Relaxed structures from a DFT study of these cases:
- a Si vacancy with added 3 H near the interface of HfO2/SiO2 on Si0.75Ge0.25(001) strained to Si
- a Si vacancy near the interface of HfO2/SiO2 on Si0.75Ge0.25(001) strained to Si

They can include metastable forms and reference structures, such as a clean host or a free molecule. Learned potentials proposed many of the starting structures, and made any amorphous part.

A periodic cell (Ge22H7Hf33O130Si99, charge -1), relaxed in r2SCAN:
291
Lattice="10.8885 0 0 0 10.8885 0 1.0626 -0.3853 38.1647" pbc="T T T"
O 2.84 2.771 0.056
O 8.309 8.138 0.106
Si 4.044 3.87 0.219
Si 9.472 9.276 0.198
Si 1.595 1.754 0.328
Si 1.997 7.065 0.295
Si 4.068 9.393 0.276
Si 7.203 6.986 0.402
Si 7.502 1.807 0.486
Si 9.142 3.577 0.482
Ge 2.829 0.063 1.538
Si 0.241 8.146 1.494
Si 8.512 0.056 1.632
Si 5.674 2.781 1.595
Si 3.067 5.512 1.635
Ge 5.587 8.188 1.627
Ge 8.303 5.396 1.73
Ge 0.068 2.762 1.761
Si 4.297 1.387 2.931
Ge 1.557 4.218 2.997
Si 9.808 6.798 2.958
Si 1.517 9.528 2.964
Ge 7.02 9.62 2.969
Si 6.91 4.094 3.124
Si 4.333 6.812 3.106
Si 9.765 1.298 3.17
Ge 8.404 8.167 4.347
Si 5.615 0.056 4.367
Ge 2.937 2.745 4.353
Si 8.339 2.718 4.417
Si 0.201 5.518 4.432
Si 2.908 8.207 4.364
Si 0.257 -0.04 4.465
Si 5.647 5.474 4.505
Si 1.593 1.374 5.79
Si 6.98 1.373 5.757
Si 4.256 4.116 5.788
Si 9.724 4.104 5.764
Si 7.038 6.83 5.81
Si 1.563 6.865 5.757
Si 9.744 9.525 5.777
Si 4.281 9.566 5.753
Ge 8.364 0.008 7.145
Si 0.205 2.74 7.127
Ge 5.611 2.724 7.144
Si 5.653 8.206 7.132
Si 2.962 0.049 7.162
Ge 2.902 5.496 7.167
Si 8.407 5.481 7.166
Ge 11.071 8.158 7.181
Si 9.77 1.376 8.518
Si 1.512 4.113 8.527
Ge 7.002 4.126 8.537
Si 4.311 6.865 8.53
Si 7.005 9.517 8.542
Si 4.289 1.376 8.582
Si 9.716 6.806 8.605
Ge 1.571 9.579 8.557
Si 5.681 -0.007 9.901
Si 11.055 0.015 9.943
Ge 8.389 2.701 9.92
Si 2.904 2.794 9.865
Si 5.635 5.517 9.903
Si 11.084 5.456 9.959
Ge 2.961 8.198 9.984
Si 8.358 8.189 9.958
Si 1.587 1.391 11.18
Si 4.19 4.241 11.227
Si 7.081 1.254 11.293
Si 9.702 4.107 11.297
Si 1.526 6.84 11.346
Si 6.976 6.835 11.304
Si 4.362 9.596 11.327
Si 9.698 9.547 11.378
H 6.205 2.127 12.088
H 4.971 3.36 12.12
Ge 3.046 0.195 12.613
Ge 11.07 2.668 12.564
Ge 8.319 5.459 12.705
Si 2.936 5.561 12.697
Si 11.084 8.199 12.728
Si 8.331 -0.029 12.818
Ge 5.678 8.2 12.766
H 6.13 3.136 13.785
Ge 1.624 4.031 13.91
Si 1.669 9.621 13.878
Si 9.767 1.325 14.075
Si 4.455 1.415 14.131
Si 9.736 6.82 14.101
Si 4.228 6.891 14.184
Si 7.077 4.176 14.313
Ge 7 9.551 14.381
Si 10.987 5.205 15.246
Si 0.547 0.181 15.315
Si 2.695 2.405 15.251
Si 8.793 2.997 15.386
Si 3.248 8.735 15.361
Si 4.981 10.419 15.44
Si 5.855 5.805 15.495
Si 8.247 7.867 15.635
O 1.49 1.422 15.81
O 9.946 4.072 15.895
O 7.002 6.869 15.974
H 0.857 5.871 16.331
O 3.074 3.283 16.589
O 8.244 2.189 16.71
O 11.178 10.224 16.716
O 2.448 8.598 16.836
O 5.101 5.438 16.903
H 5.283 10.705 16.878
O 8.922 8.096 17.134
Si 1.27 9.344 17.677
Si 2.603 3.368 18.12
O 6.489 3.56 18.054
Si 7.872 2.726 18.181
O 10.041 5.913 18.172
O 1.081 3.97 18.266
Si 5.312 4.649 18.279
Si 9.791 7.503 18.365
O 11.217 8.259 18.434
O 9.224 3.481 18.719
O 2.694 1.9 18.774
O 3.834 4.204 18.813
Si 10.515 4.494 18.811
O 1.972 10.251 18.833
O 7.448 1.518 19.151
O 5.945 5.566 19.467
Si 2.065 0.739 19.674
O 8.994 7.723 19.805
O 0.56 1.255 20.047
O 6.662 10.072 20.151
Si 7.527 0.548 20.418
O 10.739 4.753 20.392
O 9.118 0.244 20.621
O 2.912 0.55 21.042
Si 6.376 5.173 20.972
Si 10.39 1.02 21.213
O 7.821 4.528 21.27
Si 9.188 7.976 21.391
Hf 5.993 8.785 21.459
O 5.277 4.138 21.608
O 6.363 6.645 21.685
O 7.066 1.208 21.815
O 3.244 5.744 21.829
O 10.348 8.946 21.769
Hf 9.72 4.456 21.975
O 10.032 2.405 22.063
O 4.144 8.219 22.066
O 7.841 8.551 22.218
O 2.836 3.129 22.331
O 9.322 6.571 22.258
O 1.542 7.685 22.316
Si 3.878 4.349 22.352
O 11.049 0.272 22.498
Si 3.004 7.17 22.536
O 5.394 10.255 22.736
Hf 3.133 1.018 22.938
O 11.283 4.801 23.313
Hf 0.686 9.224 23.288
Hf 7.571 6.613 23.49
O 2.579 9.941 23.459
Hf 6.569 0.833 23.692
O 4.891 1.938 23.742
O 1.584 1.799 23.903
O 3.83 4.581 24.013
O 6.459 4.986 23.987
Hf 10.427 1.528 24.11
O 8.85 4.849 24.123
O 8.401 1.966 24.171
O 3.333 7.186 24.213
O 5.87 7.591 24.216
Hf 1.836 3.813 24.334
Hf 4.435 9.172 24.281
O 11.452 7.817 24.825
Hf 10.418 6.021 24.889
O 8.715 7.438 24.95
O 10.623 10.59 24.894
Hf 5.029 5.903 25.147
O 6.212 10.128 25.053
O 3.71 0.32 25.226
Hf 7.497 3.59 25.172
O 10.989 3.056 25.42
O 1.367 5.466 25.63
O 6.57 1.653 25.707
Hf 4.531 2.181 25.874
O 2.708 2.996 26.063
O 5.579 3.993 26.099
Hf 2.146 7.301 26.168
O 3.706 8.755 26.189
O 6.688 6.255 26.49
O 3.748 6.005 26.671
O 8.593 9.754 26.684
O 9.779 5.981 26.768
Hf 6.809 -0.258 26.913
Hf 8.287 7.569 26.94
Hf 10.513 10.404 26.945
O 1.446 0.758 27.009
O 1.271 9.104 27.029
O 7.987 3.741 27.067
Hf 3.013 10.457 27.06
O 9.915 1.436 27.195
Hf 0.93 2.698 27.313
O 4.682 0.878 27.514
O 6.48 8.804 27.715
Hf 6.499 4.898 28.052
O 1.935 6.889 28.231
O 9.963 7.93 28.179
O 7.257 1.117 28.351
O 10.381 3.898 28.359
Hf 8.868 2.48 28.535
O 2.229 3.777 28.478
O 4.892 3.657 28.622
Hf 3.369 5.456 28.653
O 8.013 6.154 28.709
Hf 9.946 5.839 28.906
O 5.213 6.374 29.008
O 2.762 9.704 29.026
O 10.609 10.318 29.032
Hf 0.823 8.496 29.135
Hf 5.587 1.864 29.36
O 0.914 1.851 29.505
Hf 5.752 8.313 29.545
O 7.289 3.452 29.561
O 5.4 10.471 29.821
O 3.717 1.492 30.052
O 11.058 6.92 30.27
O 9.269 1.866 30.43
Hf 2.346 2.954 30.356
O 2.892 5.097 30.539
O 7.37 8.189 30.52
Hf 10.889 0.474 30.741
Hf 3.596 10.348 30.678
O 9.526 4.651 30.888
O 4.39 8.454 31.044
O 0.906 9.344 31.044
O 5.838 2.49 31.392
Hf 7.917 3.228 31.551
O 1.935 0.838 31.756
O 1.04 3.669 31.807
Si 10.562 4.486 32.108
Si 7.698 8.386 32.09
O 3.487 3.362 32.227
O 7.059 4.915 32.219
Hf 11.151 7.852 32.299
O 9.867 0.077 32.431
O 2.378 7.195 32.414
O 9.158 7.824 32.353
O 7.45 9.934 32.462
Hf 2.498 5.166 32.617
Si 4.819 2.584 32.668
O 7.79 1.686 32.777
O 11.22 5.795 32.776
O 6.485 7.574 32.904
O 3.198 9.82 32.855
O 4.25 1.097 33.032
Si 8.393 0.228 33.075
Si 2.735 0.459 33.145
O 4.71 5.926 33.09
Hf 4.039 7.933 33.116
O 9.735 3.57 33.203
Si 6.36 5.92 33.239
O 5.431 3.305 33.996
O 11.181 8.711 34.082
O 1.909 0.765 34.459
O 2.426 5.176 34.575
O 7.171 5.822 34.649
O 8.244 0.047 34.696
Si 9.961 3.419 34.868
O 3.4 7.588 34.967
O 11.491 2.87 35.193
O 8.767 2.491 35.398
O 9.622 4.9 35.402
O 9.243 7.456 35.38
O 3.472 2.531 35.462
Si 5.099 2.787 35.528
Si 10.741 8.126 35.516
Si 1.94 1.95 35.58
Si 8.474 6.047 35.61
Si 2.422 6.427 35.599
Si 7.788 1.222 35.709
O 6.175 1.55 35.657
O 11.801 6.957 35.864
O 5.435 3.787 36.769
O 10.806 9.202 36.758
O 1.847 1.264 37.04
O 2.831 5.858 37.065
O 7.862 5.973 37.108
O 8.118 0.759 37.207
H 5.78 9.578 37.229
H 10.696 3.621 37.323
O 4.018 7.909 37.956

A periodic cell (Ge22H7Hf33O130Si99, charge -1), relaxed in r2SCAN:
291
Lattice="10.8885 0 0 0 10.8885 0 1.0626 -0.3853 38.1647" pbc="T T T"
O 2.842 2.773 0.057
O 8.313 8.138 0.106
Si 4.048 3.87 0.219
Si 9.476 9.277 0.198
Si 1.598 1.755 0.328
Si 2.001 7.066 0.295
Si 4.073 9.394 0.277
Si 7.207 6.987 0.401
Si 7.505 1.807 0.486
Si 9.145 3.577 0.482
Ge 2.832 0.063 1.538
Si 0.245 8.147 1.494
Si 8.516 0.056 1.632
Si 5.677 2.781 1.596
Si 3.071 5.513 1.635
Ge 5.591 8.188 1.628
Ge 8.307 5.396 1.73
Ge 0.071 2.762 1.762
Si 4.3 1.387 2.933
Ge 1.56 4.219 2.997
Si 9.812 6.799 2.958
Si 1.521 9.529 2.965
Ge 7.024 9.62 2.97
Si 6.913 4.094 3.123
Si 4.336 6.812 3.106
Si 9.768 1.299 3.17
Ge 8.408 8.167 4.348
Si 5.62 0.055 4.369
Ge 2.939 2.745 4.354
Si 8.342 2.718 4.418
Si 0.204 5.519 4.433
Si 2.911 8.207 4.364
Si 0.261 -0.039 4.465
Si 5.65 5.472 4.504
Si 1.593 1.376 5.793
Si 6.985 1.373 5.759
Si 4.26 4.114 5.789
Si 9.725 4.106 5.765
Si 7.042 6.827 5.809
Si 1.568 6.864 5.758
Si 9.749 9.526 5.777
Si 4.285 9.564 5.754
Ge 8.371 0.009 7.147
Si 0.205 2.743 7.131
Ge 5.617 2.726 7.145
Si 5.658 8.201 7.132
Si 2.965 0.051 7.161
Ge 2.906 5.494 7.168
Si 8.409 5.481 7.169
Ge 11.072 8.156 7.182
Si 9.768 1.384 8.525
Si 1.511 4.117 8.53
Ge 7.003 4.127 8.543
Si 4.32 6.856 8.532
Si 7.016 9.509 8.538
Si 4.293 1.376 8.58
Si 9.72 6.805 8.609
Ge 1.574 9.58 8.554
Si 5.694 -0.009 9.888
Si 11.056 0.017 9.94
Ge 8.391 2.712 9.935
Si 2.912 2.802 9.862
Si 5.644 5.517 9.918
Si 11.082 5.455 9.968
Ge 2.962 8.19 9.974
Si 8.362 8.185 9.964
Si 1.581 1.409 11.17
Si 4.192 4.239 11.238
Si 7.076 1.254 11.292
Si 9.69 4.127 11.32
Si 1.526 6.845 11.347
Si 7.005 6.816 11.321
Si 4.394 9.566 11.303
Si 9.699 9.555 11.377
H 6.213 2.148 12.079
H 4.998 3.393 12.141
Ge 3.036 0.147 12.548
Ge 11.054 2.661 12.567
Si 2.946 5.577 12.7
Si 11.089 8.212 12.728
Si 8.343 -0.009 12.818
Ge 8.288 5.425 12.77
Ge 5.683 8.176 12.767
H 5.4 2.186 13.896
Ge 1.585 4.071 13.889
Si 1.678 9.63 13.888
Si 9.734 1.364 14.102
Si 9.735 6.841 14.092
Si 6.914 4.01 14.151
Si 4.267 6.853 14.206
Si 4.278 1.244 14.273
Ge 7.028 9.53 14.36
Si 0.522 0.197 15.306
Si 2.612 2.491 15.282
Si 8.695 3.085 15.339
Si 10.953 5.225 15.253
Si 3.244 8.691 15.362
Si 5.94 5.712 15.454
Si 5.032 10.3 15.51
Si 8.253 7.851 15.64
O 1.474 1.435 15.809
O 9.909 4.097 15.883
O 7.009 6.856 15.966
H 0.853 5.861 16.335
O 3.035 3.338 16.607
O 8.175 2.263 16.678
O 11.178 10.224 16.701
O 2.432 8.575 16.83
O 5.168 5.358 16.871
H 5.3 10.637 16.94
O 8.911 8.11 17.143
Si 1.266 9.346 17.669
Si 2.589 3.408 18.149
Si 7.869 2.719 18.183
O 6.457 3.511 18.195
O 10.027 5.928 18.181
O 1.066 3.993 18.286
Si 5.317 4.652 18.293
Si 9.781 7.518 18.374
O 11.208 8.276 18.44
O 9.22 3.481 18.718
O 2.688 1.929 18.779
O 3.821 4.249 18.822
Si 10.494 4.508 18.82
O 1.985 10.27 18.801
O 7.523 1.447 19.104
O 5.936 5.606 19.463
Si 2.064 0.749 19.66
O 8.992 7.738 19.817
O 11.439 1.242 20.032
O 6.669 10.055 20.147
Si 7.54 0.529 20.41
O 10.721 4.768 20.4
O 9.123 0.216 20.666
O 2.911 0.552 21.027
Si 6.374 5.182 20.961
Si 10.399 1.011 21.217
O 7.818 4.53 21.259
Si 9.185 7.979 21.405
Hf 5.995 8.776 21.456
O 5.275 4.144 21.594
O 6.367 6.644 21.694
O 7.051 1.215 21.786
O 3.238 5.744 21.829
O 10.344 8.946 21.793
Hf 9.708 4.451 21.982
O 10.041 2.4 22.06
O 4.145 8.216 22.068
O 7.838 8.552 22.231
O 2.835 3.129 22.32
Si 3.877 4.348 22.344
O 9.317 6.569 22.264
O 1.543 7.688 22.318
O 11.084 0.276 22.496
Si 3.004 7.169 22.538
O 5.398 10.252 22.728
Hf 3.128 1.018 22.926
O 11.28 4.799 23.313
Hf 0.693 9.225 23.296
Hf 7.569 6.612 23.497
O 2.589 9.942 23.455
Hf 6.57 0.837 23.671
O 4.886 1.932 23.729
O 1.593 1.805 23.908
O 3.833 4.576 24.007
O 6.458 4.981 23.988
Hf 10.434 1.531 24.108
O 8.849 4.849 24.125
O 8.405 1.965 24.158
O 3.334 7.183 24.214
O 5.87 7.589 24.223
Hf 1.838 3.817 24.333
Hf 4.44 9.173 24.28
O 11.455 7.817 24.829
Hf 10.42 6.022 24.889
O 10.627 10.593 24.891
O 8.719 7.439 24.952
O 6.218 10.133 25.042
Hf 5.028 5.899 25.147
O 3.713 0.318 25.228
Hf 7.497 3.587 25.172
O 10.99 3.055 25.42
O 1.368 5.466 25.63
O 6.571 1.656 25.691
Hf 4.53 2.179 25.864
O 2.71 2.999 26.063
O 5.579 3.99 26.101
Hf 2.149 7.302 26.17
O 3.708 8.755 26.189
O 6.691 6.255 26.489
O 3.75 6.003 26.671
O 8.598 9.754 26.68
O 9.781 5.981 26.768
Hf 6.816 -0.256 26.902
Hf 8.29 7.569 26.94
Hf 10.517 10.405 26.945
O 1.45 0.759 27.009
O 1.275 9.106 27.029
O 7.988 3.74 27.066
Hf 3.017 10.458 27.061
O 9.918 1.436 27.194
Hf 0.933 2.699 27.312
O 4.685 0.885 27.511
O 6.482 8.81 27.71
Hf 6.502 4.899 28.052
O 1.938 6.89 28.232
O 9.966 7.93 28.178
O 7.258 1.12 28.342
O 10.383 3.897 28.358
Hf 8.87 2.48 28.533
O 2.23 3.779 28.479
O 4.893 3.665 28.629
Hf 3.374 5.456 28.654
O 8.017 6.154 28.709
Hf 9.949 5.839 28.905
O 5.217 6.38 29.007
O 2.766 9.704 29.027
O 10.612 10.319 29.031
Hf 0.826 8.496 29.135
Hf 5.588 1.865 29.356
O 0.916 1.852 29.505
Hf 5.755 8.319 29.541
O 7.291 3.451 29.56
O 5.403 10.476 29.82
O 3.719 1.493 30.05
O 11.061 6.92 30.27
O 9.27 1.864 30.429
Hf 2.348 2.955 30.355
O 2.893 5.099 30.54
O 7.373 8.193 30.516
Hf 10.891 0.474 30.74
Hf 3.599 10.35 30.678
O 9.529 4.65 30.888
O 4.395 8.457 31.043
O 0.908 9.345 31.043
O 5.841 2.489 31.391
Hf 7.919 3.227 31.549
O 1.938 0.839 31.756
O 1.043 3.67 31.808
Si 10.565 4.486 32.108
Si 7.701 8.388 32.086
O 3.491 3.363 32.226
O 7.062 4.915 32.218
Hf 11.154 7.852 32.297
O 9.87 0.078 32.431
O 2.381 7.195 32.412
O 9.161 7.825 32.35
O 7.453 9.935 32.461
Hf 2.501 5.166 32.616
Si 4.822 2.584 32.667
O 7.793 1.687 32.777
O 11.223 5.795 32.776
O 6.489 7.574 32.901
O 3.201 9.82 32.855
O 4.253 1.098 33.031
Si 8.397 0.229 33.074
Si 2.738 0.459 33.145
O 4.713 5.927 33.089
Hf 4.043 7.934 33.113
O 9.739 3.57 33.203
Si 6.363 5.921 33.237
O 5.433 3.305 33.996
O 11.184 8.711 34.081
O 1.913 0.765 34.46
O 2.43 5.177 34.575
O 7.175 5.823 34.648
O 8.247 0.047 34.696
Si 9.964 3.419 34.869
O 3.403 7.59 34.966
O 11.495 2.871 35.193
O 8.771 2.49 35.399
O 9.625 4.9 35.403
O 9.247 7.456 35.379
O 3.475 2.531 35.462
Si 5.102 2.786 35.527
Si 10.744 8.127 35.515
Si 1.944 1.951 35.581
Si 8.477 6.048 35.609
Si 2.427 6.429 35.598
Si 7.791 1.222 35.709
O 6.179 1.55 35.656
O 11.805 6.958 35.863
O 5.438 3.786 36.769
O 10.809 9.202 36.758
O 1.85 1.264 37.04
O 2.835 5.86 37.064
O 7.864 5.975 37.107
O 8.121 0.759 37.207
H 5.786 9.579 37.231
H 10.7 3.62 37.323
O 4.022 7.91 37.957

A periodic cell (Ge22H7Hf33O130Si99, net moment 1 μB), relaxed in r2SCAN:
291
Lattice="10.8885 0 0 0 10.8885 0 1.0626 -0.3853 38.1647" pbc="T T T"
O 2.848 2.769 0.07
O 8.317 8.139 0.12
Si 4.053 3.868 0.213
Si 9.482 9.275 0.193
Si 1.601 1.752 0.321
Si 2.006 7.062 0.286
Si 4.079 9.391 0.268
Si 7.212 6.983 0.396
Si 7.512 1.806 0.475
Si 9.153 3.575 0.475
Ge 2.837 0.059 1.53
Si 0.252 8.143 1.486
Si 8.522 0.056 1.625
Si 5.685 2.779 1.588
Si 3.077 5.51 1.629
Ge 5.596 8.185 1.623
Ge 8.314 5.393 1.724
Ge 0.075 2.758 1.758
Si 4.307 1.382 2.92
Si 9.82 6.795 2.949
Ge 1.567 4.216 2.987
Si 1.528 9.523 2.956
Ge 7.029 9.619 2.958
Si 6.921 4.09 3.115
Si 4.343 6.808 3.099
Si 9.773 1.295 3.164
Ge 2.946 2.74 4.341
Ge 8.415 8.166 4.333
Si 5.624 0.052 4.359
Si 8.35 2.716 4.411
Si 0.213 5.514 4.424
Si 2.917 8.201 4.356
Si 0.267 -0.045 4.454
Si 5.659 5.468 4.495
Si 6.99 1.37 5.746
Si 4.29 9.559 5.742
Si 1.599 1.37 5.778
Si 4.268 4.107 5.775
Si 9.736 4.103 5.756
Si 7.052 6.827 5.793
Si 1.577 6.857 5.752
Si 9.755 9.52 5.765
Si 2.965 0.041 7.147
Ge 8.377 0.007 7.131
Si 0.218 2.738 7.121
Ge 5.622 2.719 7.134
Si 5.663 8.194 7.116
Ge 2.918 5.482 7.159
Si 8.421 5.483 7.153
Ge 11.079 8.15 7.171
Si 9.777 1.377 8.508
Si 1.536 4.101 8.525
Ge 7.015 4.129 8.517
Si 4.331 6.844 8.52
Si 7.022 9.504 8.515
Ge 1.578 9.571 8.546
Si 4.296 1.363 8.56
Si 9.733 6.799 8.599
Si 5.69 -0.024 9.863
Si 11.059 0.014 9.928
Ge 8.398 2.714 9.907
Si 2.94 2.782 9.871
Si 5.656 5.495 9.913
Si 8.366 8.189 9.941
Si 11.105 5.444 9.951
Ge 2.972 8.175 9.96
Si 7.031 1.295 11.248
Si 1.584 1.397 11.166
Si 4.241 4.2 11.222
Si 9.714 4.112 11.294
Si 1.553 6.82 11.337
Si 6.997 6.836 11.296
Si 4.393 9.557 11.29
Si 9.679 9.569 11.363
H 6.075 2.228 11.903
Ge 3.011 0.109 12.542
Ge 11.063 2.655 12.563
Si 2.982 5.517 12.692
Ge 8.38 5.515 12.703
Si 11.091 8.211 12.707
Si 8.287 0.016 12.804
Ge 5.681 8.18 12.763
H 6.203 3.424 13.472
H 5.345 1.961 13.772
Ge 1.589 4.06 13.891
Si 1.662 9.61 13.896
Si 9.747 1.324 14.073
Si 9.765 6.866 14.12
Si 4.23 6.873 14.184
Si 4.222 1.169 14.303
Si 7.108 4.254 14.29
Ge 7.011 9.537 14.364
Si 0.518 0.173 15.319
Si 2.599 2.49 15.298
Si 10.973 5.224 15.26
Si 8.77 2.994 15.377
Si 3.211 8.674 15.385
Si 5.856 5.828 15.513
Si 5.013 10.254 15.549
Si 8.26 7.885 15.657
O 1.459 1.426 15.802
O 9.91 4.091 15.861
O 7.007 6.893 15.98
H 0.863 5.843 16.354
O 3.025 3.334 16.616
O 8.213 2.205 16.698
O 11.172 10.211 16.709
O 2.405 8.551 16.844
O 5.102 5.447 16.909
H 5.279 10.6 16.975
O 8.92 8.123 17.147
Si 1.255 9.341 17.698
O 6.466 3.56 18.041
Si 7.854 2.733 18.186
Si 2.58 3.4 18.167
O 10.024 5.931 18.166
O 1.058 3.995 18.287
Si 5.309 4.664 18.298
Si 9.771 7.517 18.395
O 11.197 8.276 18.463
O 9.208 3.497 18.696
O 2.68 1.919 18.779
O 3.825 4.232 18.825
Si 10.488 4.518 18.836
O 1.987 10.273 18.803
O 7.435 1.518 19.142
O 5.958 5.576 19.469
Si 2.063 0.746 19.684
O 8.966 7.731 19.816
O 11.44 1.242 20.041
O 6.65 10.076 20.148
Si 7.515 0.55 20.421
O 10.708 4.78 20.405
O 9.109 0.253 20.607
O 2.913 0.549 21.04
Si 6.38 5.185 20.985
Si 10.379 1.021 21.215
O 7.819 4.523 21.261
Si 9.176 7.987 21.407
Hf 5.987 8.798 21.476
O 5.273 4.151 21.602
O 6.374 6.658 21.687
O 7.058 1.213 21.813
O 3.238 5.748 21.826
O 10.352 8.948 21.754
Hf 9.704 4.458 22.006
O 4.138 8.22 22.047
O 10.03 2.412 22.053
O 7.839 8.574 22.234
O 2.841 3.128 22.324
O 9.306 6.579 22.263
O 1.538 7.69 22.311
Si 3.875 4.355 22.353
O 11.033 0.272 22.499
Si 3.001 7.175 22.533
O 5.376 10.272 22.74
Hf 3.138 1.02 22.948
O 11.282 4.806 23.315
Hf 0.682 9.224 23.289
Hf 7.567 6.632 23.51
O 2.573 9.944 23.454
Hf 6.567 0.841 23.7
O 4.891 1.948 23.747
O 1.582 1.802 23.896
O 3.826 4.588 24.011
O 6.458 4.998 23.982
Hf 10.425 1.528 24.119
O 8.849 4.857 24.122
O 8.4 1.975 24.165
O 3.333 7.196 24.209
O 5.865 7.606 24.215
Hf 1.834 3.816 24.338
Hf 4.426 9.183 24.291
O 11.453 7.818 24.823
Hf 10.419 6.025 24.9
O 10.623 10.591 24.895
O 8.721 7.448 24.958
Hf 5.026 5.909 25.147
O 6.21 10.136 25.053
O 3.707 0.323 25.219
Hf 7.492 3.596 25.174
O 10.989 3.059 25.42
O 1.368 5.468 25.633
O 6.572 1.66 25.707
Hf 4.531 2.186 25.882
O 2.707 2.998 26.061
O 5.575 3.998 26.091
Hf 2.145 7.305 26.172
O 3.704 8.76 26.193
O 6.691 6.256 26.483
O 3.748 6.011 26.67
O 8.591 9.759 26.687
O 9.78 5.982 26.774
Hf 6.806 -0.259 26.919
Hf 10.51 10.407 26.95
O 1.445 0.762 27.008
Hf 8.286 7.575 26.95
O 1.268 9.106 27.029
O 7.986 3.743 27.066
Hf 3.008 10.461 27.065
O 9.914 1.44 27.192
Hf 0.928 2.701 27.318
O 4.682 0.874 27.512
O 6.483 8.799 27.714
Hf 6.499 4.901 28.052
O 1.935 6.891 28.232
O 9.961 7.932 28.184
O 7.257 1.119 28.351
O 10.38 3.899 28.361
Hf 8.866 2.481 28.536
O 2.23 3.777 28.478
O 4.894 3.653 28.612
Hf 3.367 5.458 28.653
O 8.011 6.158 28.71
Hf 9.944 5.839 28.912
O 5.213 6.373 29.006
O 2.759 9.707 29.026
O 10.609 10.321 29.033
Hf 0.822 8.498 29.137
Hf 5.588 1.866 29.361
O 0.915 1.852 29.503
Hf 5.755 8.312 29.546
O 7.289 3.455 29.561
O 5.4 10.467 29.815
O 3.719 1.491 30.052
O 11.059 6.921 30.273
O 9.268 1.867 30.431
Hf 2.347 2.953 30.357
O 2.896 5.096 30.539
O 7.373 8.188 30.522
Hf 10.89 0.476 30.742
Hf 3.598 10.347 30.676
O 9.527 4.653 30.89
O 4.391 8.452 31.043
O 0.907 9.346 31.044
O 5.84 2.489 31.392
Hf 7.918 3.228 31.55
O 1.937 0.841 31.756
O 1.043 3.672 31.807
Si 10.564 4.488 32.108
Si 7.699 8.389 32.091
O 3.489 3.362 32.227
O 7.062 4.915 32.221
Hf 11.153 7.852 32.296
O 9.869 0.078 32.431
O 2.381 7.195 32.414
O 9.16 7.827 32.359
O 7.449 9.937 32.461
Hf 2.501 5.167 32.614
Si 4.822 2.584 32.666
O 7.792 1.69 32.783
O 11.222 5.796 32.778
O 6.487 7.576 32.906
O 3.201 9.821 32.854
O 4.253 1.099 33.036
Si 8.395 0.23 33.073
Si 2.739 0.459 33.144
O 4.712 5.926 33.092
Hf 4.042 7.934 33.113
O 9.74 3.57 33.205
Si 6.362 5.922 33.238
O 5.434 3.305 33.996
O 11.19 8.708 34.084
O 1.915 0.765 34.461
O 2.426 5.172 34.576
O 8.248 0.045 34.696
O 7.175 5.823 34.65
Si 9.966 3.418 34.866
O 3.403 7.588 34.969
O 11.494 2.87 35.2
O 8.774 2.49 35.406
O 9.627 4.898 35.408
O 9.25 7.455 35.388
O 3.477 2.531 35.472
Si 5.104 2.785 35.523
Si 10.749 8.123 35.514
Si 1.945 1.951 35.577
Si 8.479 6.046 35.605
Si 2.427 6.426 35.595
Si 7.793 1.221 35.704
O 6.18 1.55 35.661
O 11.808 6.957 35.877
O 5.44 3.785 36.769
O 10.811 9.202 36.759
O 1.852 1.264 37.041
O 2.84 5.853 37.063
O 7.868 5.972 37.108
O 8.122 0.755 37.206
H 5.796 9.577 37.227
H 10.719 3.628 37.325
O 4.028 7.907 37.958
